Relaxed structures: Co(0001) on Ta2O5(100) (B-type pentoxide structure)

The metal film is strained to fit the substrate, and the learned potential PET-MAD placed it. DFT then relaxed the substrate's upper half and the film's two nearest planes, with the rest of the film rigid.

The strained film alone (60 Co atoms), relaxed in r2SCAN+rVV10:
60
Lattice="4.8457 5.5122 0 -9.6915 5.5122 0 0 0 29.9273" pbc="T T F"
Co -0.655 2.301 18.733
Co -3.237 2.672 18.732
Co 0.958 4.138 18.734
Co -1.633 4.506 18.733
Co -4.214 4.875 18.733
Co -6.801 5.24 18.727
Co -9.382 5.607 18.73
Co 2.564 5.979 18.731
Co -0.011 6.343 18.731
Co -2.592 6.715 18.733
Co -5.179 7.079 18.734
Co -7.764 7.446 18.732
Co -0.978 8.55 18.734
Co -3.566 8.917 18.734
Co -6.146 9.282 18.734
Co -0.906 0.813 20.646
Co 0.712 2.65 20.649
Co -1.869 3.019 20.647
Co -4.456 3.388 20.649
Co -8.011 5.956 20.646
Co -1.222 7.06 20.649
Co -3.811 7.429 20.648
Co -6.398 7.794 20.649
Co 2.331 4.489 20.651
Co -0.255 4.857 20.652
Co -2.844 5.224 20.653
Co -5.424 5.591 20.652
Co 1.352 6.691 20.653
Co -2.195 9.264 20.653
Co -4.779 9.633 20.652
Co -0.623 2.504 22.668
Co -3.207 2.871 22.668
Co 0.992 4.341 22.668
Co -1.592 4.708 22.668
Co -4.177 5.076 22.668
Co -6.761 5.443 22.668
Co -9.345 5.811 22.668
Co 2.607 6.178 22.668
Co 0.023 6.546 22.668
Co -2.561 6.913 22.668
Co -5.146 7.281 22.668
Co -7.73 7.648 22.668
Co -0.946 8.751 22.668
Co -3.531 9.118 22.668
Co -6.115 9.486 22.668
Co -0.838 1.156 24.671
Co 0.777 2.994 24.671
Co -1.808 3.361 24.671
Co -4.392 3.729 24.671
Co -6.976 4.096 24.671
Co 2.392 4.831 24.671
Co -0.192 5.198 24.671
Co -2.777 5.566 24.671
Co -5.361 5.933 24.671
Co -7.945 6.301 24.671
Co 1.423 7.036 24.671
Co -1.161 7.403 24.671
Co -3.746 7.771 24.671
Co -6.33 8.138 24.671
Co -4.715 9.976 24.671

The substrate's slab alone (60 O and 24 Ta atoms), relaxed in r2SCAN+rVV10:
84
Lattice="4.8457 5.5122 0 -9.6915 5.5122 0 0 0 29.9273" pbc="T T F"
O 0.147 0.429 5.5
O -4.989 3.185 5.5
O -0.143 3.185 5.5
O -4.699 5.942 5.5
O 0.146 5.942 5.5
O -4.989 8.697 5.5
Ta -1.078 1.677 6.302
O -2.555 2.927 6.341
O 2.29 2.927 6.341
Ta -3.766 4.433 6.303
Ta 1.08 4.433 6.303
O -7.133 5.682 6.339
O -2.287 5.682 6.339
O 2.559 5.682 6.339
Ta -5.924 7.189 6.302
Ta -1.078 7.189 6.302
O -2.555 8.439 6.341
Ta -3.766 9.945 6.303
O -0.487 1.773 8.095
O -4.359 4.529 8.094
O 0.487 4.529 8.094
O -5.333 7.285 8.095
O -0.487 7.285 8.095
O -4.359 10.042 8.094
O -2.145 3.645 9.439
O 2.701 3.645 9.439
O -7.547 6.401 9.439
O -2.701 6.401 9.439
O 2.145 6.401 9.439
O -2.145 9.157 9.439
Ta -1.196 2.117 9.828
Ta -8.495 4.873 9.827
Ta -3.649 4.873 9.827
Ta 1.196 4.873 9.827
Ta -6.042 7.629 9.828
Ta -1.196 7.629 9.828
O -0.35 0.32 10.637
O -4.495 3.076 10.637
O 0.35 3.076 10.637
O -5.196 5.832 10.637
O -0.35 5.832 10.637
O -4.496 8.588 10.637
O -2.073 2.011 11.747
O -7.619 4.767 11.747
O -2.773 4.767 11.747
O 2.073 4.767 11.747
O -6.918 7.523 11.747
O -2.073 7.523 11.747
Ta -3.619 2.971 12.556
Ta 1.227 2.971 12.556
Ta -6.073 5.727 12.556
Ta -1.227 5.727 12.556
Ta 3.619 5.727 12.556
Ta -3.619 8.483 12.556
O 0.277 1.443 12.945
O -5.123 4.199 12.945
O -0.277 4.199 12.945
O -4.568 6.955 12.945
O 0.277 6.955 12.945
O -5.123 9.711 12.945
O -2.909 3.311 14.289
O 1.937 3.311 14.289
O -6.782 6.067 14.289
O -1.936 6.067 14.289
O 2.909 6.067 14.289
O -2.909 8.824 14.289
O -0.132 2.155 16.042
O -4.711 4.912 16.042
O 0.135 4.912 16.042
O -4.978 7.668 16.042
O -0.132 7.668 16.042
O -4.711 10.424 16.042
Ta -3.5 3.406 16.079
Ta 1.345 3.406 16.079
Ta -6.19 6.162 16.079
Ta -1.344 6.162 16.079
Ta 3.502 6.162 16.079
Ta -3.5 8.918 16.079
O -2.566 1.897 16.882
O -7.122 4.653 16.882
O -2.276 4.653 16.882
O 2.569 4.653 16.882
O -7.412 7.409 16.882
O -2.566 7.409 16.882

The strained film alone (60 Co atoms), relaxed in r2SCAN+rVV10:
60
Lattice="4.8457 5.5122 0 -9.6915 5.5122 0 0 0 29.9273" pbc="T T F"
Co -0.607 2.007 19.228
Co -3.192 2.374 19.228
Co 1.008 3.844 19.228
Co -1.577 4.212 19.228
Co -4.161 4.579 19.228
Co -6.745 4.947 19.228
Co -9.33 5.314 19.228
Co 2.623 5.682 19.228
Co 0.039 6.049 19.228
Co -2.546 6.417 19.228
Co -5.13 6.784 19.228
Co -7.715 7.152 19.228
Co -0.93 8.254 19.228
Co -3.515 8.621 19.228
Co -6.099 8.989 19.228
Co -0.86 0.489 21.146
Co 0.756 2.326 21.146
Co -1.829 2.694 21.146
Co -4.413 3.061 21.146
Co 2.371 4.164 21.146
Co -0.214 4.531 21.146
Co -2.798 4.899 21.146
Co -5.382 5.266 21.146
Co -7.967 5.634 21.146
Co 1.402 6.369 21.146
Co -1.183 6.736 21.146
Co -3.767 7.104 21.146
Co -6.351 7.471 21.146
Co -2.152 8.941 21.146
Co -4.736 9.309 21.146
Co -0.586 2.094 23.166
Co -3.17 2.461 23.166
Co 1.029 3.931 23.166
Co -1.555 4.299 23.166
Co -4.139 4.666 23.166
Co -6.724 5.034 23.166
Co -9.308 5.401 23.166
Co 2.645 5.769 23.166
Co 0.06 6.136 23.166
Co -2.524 6.504 23.166
Co -5.109 6.871 23.166
Co -7.693 7.239 23.166
Co -0.909 8.341 23.166
Co -3.493 8.709 23.166
Co -6.078 9.076 23.166
Co -0.801 0.747 25.169
Co 0.814 2.584 25.169
Co -1.77 2.951 25.169
Co -4.355 3.319 25.169
Co 2.429 4.421 25.169
Co -0.155 4.789 25.169
Co -2.739 5.156 25.169
Co -5.324 5.524 25.169
Co -7.908 5.891 25.169
Co 1.46 6.626 25.169
Co -1.124 6.994 25.169
Co -3.709 7.361 25.169
Co -6.293 7.729 25.169
Co -2.093 9.199 25.169
Co -4.678 9.566 25.169
